Relaxed structures: P-4m2 AlInAs2(112) [zincblende (110)] on C2/c Ba2ZnO3(001)

2 cells of AlInAs2(112) on 3 of Ba2ZnO3(001), with [20-1] along [310]; the film is strained by +4.7% and −3.2% in the plane and +0.3% along its normal. The learned potential PET-MAD placed the film on the substrate, for up to three pairs of terminations. DFT then relaxed up to 6 Å on each side of the interface, with the rest of the substrate held and the rest of the film rigid, and the same atoms of each slab alone.

The interface (22 Al, 44 As, 36 Ba, 22 In, 54 O and 18 Zn atoms), relaxed in r2SCAN+rVV10:
196
Lattice="8.7042 5.6641 0 -8.7042 5.6641 0 0 0 53.76" pbc="T T F"
O -5.098 4.355 6.622
O 0.705 4.355 6.622
O 6.508 4.355 6.622
Ba -2.625 4.28 6.937
Ba 3.178 4.28 6.937
Ba 0.277 9.944 6.937
O -2.887 1.947 7.785
O 2.915 1.947 7.785
O 0.014 7.611 7.785
Ba 0.329 2.322 7.996
Zn -5.451 5.685 7.955
Zn 0.351 5.685 7.955
Zn 6.154 5.685 7.955
Ba -2.573 7.986 7.996
Ba 3.23 7.986 7.996
O -6.741 4.572 9.114
O -0.938 4.572 9.114
O 4.865 4.572 9.114
O -3.797 5.615 9.08
O 2.006 5.615 9.08
O 7.809 5.615 9.08
Zn -8.001 5.649 10.199
Zn -2.198 5.649 10.199
Zn 3.605 5.649 10.199
Ba -2.217 2.306 10.384
Ba -5.118 7.97 10.384
Ba 0.684 7.97 10.384
O 0.955 1.919 10.597
O -1.946 7.583 10.597
O 3.857 7.583 10.597
Ba -5.111 4.479 11.306
Ba 0.692 4.479 11.306
Ba 6.494 4.479 11.306
O -2.364 4.546 11.841
O 3.439 4.546 11.841
O 0.537 10.21 11.841
O -4.957 6.782 12.703
O 0.846 6.782 12.703
O 6.649 6.782 12.703
Ba 0.7 1.177 13.215
Ba -2.201 6.841 13.215
Ba 3.602 6.841 13.215
O -5.401 3.725 13.938
O 0.402 3.725 13.938
O -2.5 9.389 13.938
Ba -2.198 3.339 14.186
Ba 3.605 3.339 14.186
Ba 0.703 9.003 14.186
Zn -5.11 5.641 14.319
Zn 0.693 5.641 14.319
Zn 6.495 5.641 14.319
O -3.471 5.631 15.405
O 2.332 5.631 15.405
O 8.135 5.631 15.405
O -6.372 6.741 15.405
O -0.569 6.741 15.405
O 5.234 6.741 15.405
Zn -7.634 5.641 16.492
Zn -1.831 5.641 16.492
Zn 3.972 5.641 16.492
Ba -4.743 3.339 16.625
Ba 1.059 3.339 16.625
Ba -1.842 9.003 16.625
O -1.54 3.725 16.873
O 4.263 3.725 16.873
O 1.361 9.389 16.873
Ba -4.74 6.841 17.595
Ba 1.063 6.841 17.595
Ba 6.865 6.841 17.595
O 0.917 1.118 18.108
O -1.985 6.782 18.108
O 3.818 6.782 18.108
O -4.577 4.546 18.97
O 1.226 4.546 18.97
O -1.676 10.21 18.97
Ba -1.859 4.497 19.517
Ba 3.96 4.496 19.48
Ba 1.012 10.146 19.498
O -2.124 1.951 20.149
O -4.966 7.63 20.146
O 0.956 7.472 20.288
Ba 3.841 8.037 20.34
Ba 1.056 2.323 20.425
Ba -1.812 7.979 20.368
Zn -4.779 5.712 20.581
Zn 6.824 5.701 20.594
Zn 1.081 5.558 20.761
O -6.111 4.63 21.576
O 5.531 4.63 21.634
O -3.189 5.677 21.705
O 8.421 5.778 21.735
O -0.292 4.549 21.863
O 2.544 5.346 22.17
Zn -7.281 5.805 22.721
O 4.511 7.72 22.74
O 1.877 2.009 22.849
Ba -1.73 2.412 22.777
Zn -1.571 5.798 22.846
Zn 4.375 5.791 22.848
O -1.145 7.667 22.757
Ba -4.291 8.136 22.778
Ba 1.441 7.786 23.015
Ba -4.637 4.362 23.783
Ba -1.227 9.947 23.821
Ba 1.265 3.949 24.116
O 1.439 10.273 24.273
O -2.165 4.844 24.482
O 5.11 4.983 24.507
As -0.836 1.373 25.8
As -4.762 7.112 25.903
As -0.542 7.273 25.894
Al -2.458 5.733 25.977
In -7.16 5.801 26.038
Al 5.465 5.83 25.997
As 3.702 7.525 26.006
In 1.628 6.284 26.834
As 5.764 4.288 27.944
Al 3.826 2.732 27.994
In -0.697 2.772 28.008
As -2.833 4.305 27.981
In -0.616 8.664 28.125
As 1.669 4.1 28.189
Al 3.74 8.668 28.154
As 1.653 10.021 28.227
As -5.028 7.092 30.096
As 3.648 7.106 30.086
In -2.747 5.735 30.17
Al 1.577 5.672 30.185
In 5.911 5.714 30.153
Al -7.135 5.752 30.218
As -0.492 7.114 30.248
As -0.525 1.436 30.256
As 1.479 4.262 32.179
As 1.479 9.926 32.179
Al -0.598 2.868 32.262
In 3.76 2.907 32.256
As -2.671 4.268 32.339
As 6.034 4.268 32.339
Al -0.598 8.532 32.262
In 3.76 8.571 32.256
As -0.681 1.43 34.263
In -7.104 5.739 34.339
Al -2.758 5.7 34.345
In 1.6 5.739 34.339
Al 5.946 5.7 34.345
As -0.681 7.094 34.263
As -4.831 7.1 34.422
As 3.874 7.1 34.422
As -2.841 4.262 36.346
As 5.864 4.262 36.346
In -0.56 2.907 36.422
Al 3.786 2.868 36.428
Al 3.786 8.532 36.428
In -0.56 8.571 36.422
As 1.714 4.268 36.506
As 1.714 9.932 36.506
As -5.001 7.094 38.429
As 3.704 7.094 38.429
Al -7.078 5.7 38.511
In -2.72 5.739 38.505
Al 1.626 5.7 38.511
In 5.985 5.739 38.505
As -0.446 1.436 38.589
As -0.446 7.1 38.589
As 1.544 4.262 40.512
As 1.544 9.926 40.512
Al -0.534 2.868 40.595
In 3.825 2.907 40.589
Al -0.534 8.532 40.595
In 3.825 8.571 40.589
As -2.606 4.268 40.672
As 6.098 4.268 40.672
As -0.623 1.463 42.612
In -7.051 5.761 42.643
In 1.654 5.761 42.643
As -0.623 7.127 42.612
Al -2.692 5.713 42.658
Al 6.012 5.713 42.658
As -4.77 7.119 42.771
As 3.934 7.119 42.771
As -2.774 4.251 44.659
As 5.931 4.251 44.659
Al 3.838 2.876 44.823
As 1.766 4.263 44.813
Al 3.838 8.54 44.823
As 1.766 9.927 44.813
In -0.494 2.878 44.856
In -0.494 8.542 44.856
Al -6.996 6.127 46.365
In -2.691 6.147 46.435
Al 1.708 6.127 46.365
In 6.014 6.147 46.435
As -4.972 7.385 46.988
As 3.733 7.385 46.988
As -0.369 1.553 47.147
As -0.369 7.217 47.147

The strained slab of P-4m2 AlInAs2(112) [zincblende (110)] alone (22 Al, 44 As and 22 In atoms), relaxed in r2SCAN+rVV10:
88
Lattice="8.7042 5.6641 0 -8.7042 5.6641 0 0 0 34.56" pbc="T T F"
As -0.741 1.536 6.556
As -0.741 7.198 6.557
As -4.842 7.395 6.707
As 3.863 7.395 6.707
In -7.114 6.151 7.252
In 1.591 6.151 7.252
Al -2.821 6.139 7.356
Al 5.884 6.139 7.356
In -0.607 2.878 8.833
In -0.606 8.542 8.833
Al 3.744 2.87 8.888
As -2.879 4.26 8.891
As 5.825 4.26 8.891
Al 3.744 8.534 8.888
As 1.664 4.256 9.044
As 1.663 9.921 9.044
As -5.046 7.111 10.935
As 3.658 7.112 10.935
Al -7.133 5.713 11.049
Al 1.572 5.713 11.049
As -0.494 1.473 11.08
In -2.759 5.76 11.056
In 5.946 5.76 11.056
As -0.494 7.137 11.08
As 1.49 4.264 13.033
As 1.49 9.928 13.033
Al -0.587 2.87 13.116
In 3.771 2.909 13.11
Al -0.587 8.534 13.116
In 3.771 8.573 13.11
As -2.66 4.269 13.193
As 6.045 4.269 13.193
As -0.67 1.432 15.116
As -0.67 7.096 15.116
In -7.093 5.741 15.193
Al -2.747 5.702 15.199
In 1.611 5.741 15.193
Al 5.957 5.702 15.199
As -4.819 7.102 15.276
As 3.885 7.102 15.276
As -2.83 4.264 17.2
As 5.875 4.264 17.2
In -0.549 2.909 17.276
Al 3.797 2.87 17.282
Al 3.797 8.534 17.282
In -0.549 8.573 17.276
As 1.725 4.269 17.359
As 1.725 9.934 17.359
As -4.989 7.096 19.283
As 3.715 7.096 19.283
As -0.435 1.438 19.443
Al -7.067 5.702 19.365
In -2.709 5.741 19.359
Al 1.637 5.702 19.365
In 5.996 5.741 19.359
As -0.435 7.102 19.443
Al -0.523 2.87 21.448
In 3.836 2.908 21.442
As 1.555 4.264 21.366
Al -0.522 8.534 21.448
In 3.836 8.573 21.442
As 1.555 9.928 21.366
As -2.595 4.269 21.526
As 6.109 4.269 21.526
As -0.612 1.465 23.465
Al -2.681 5.715 23.512
Al 6.023 5.715 23.512
In -7.04 5.763 23.497
In 1.665 5.763 23.497
As -0.612 7.129 23.465
As -4.759 7.121 23.625
As 3.945 7.121 23.625
As -2.763 4.253 25.513
As 5.942 4.253 25.513
In -0.483 2.88 25.709
Al 3.849 2.878 25.676
As 1.777 4.265 25.667
In -0.483 8.544 25.709
Al 3.849 8.542 25.676
As 1.777 9.929 25.667
Al -6.985 6.129 27.219
Al 1.719 6.129 27.219
In -2.68 6.149 27.289
In 6.025 6.149 27.289
As -4.961 7.387 27.842
As 3.744 7.387 27.842
As -0.358 1.554 28
As -0.358 7.219 28
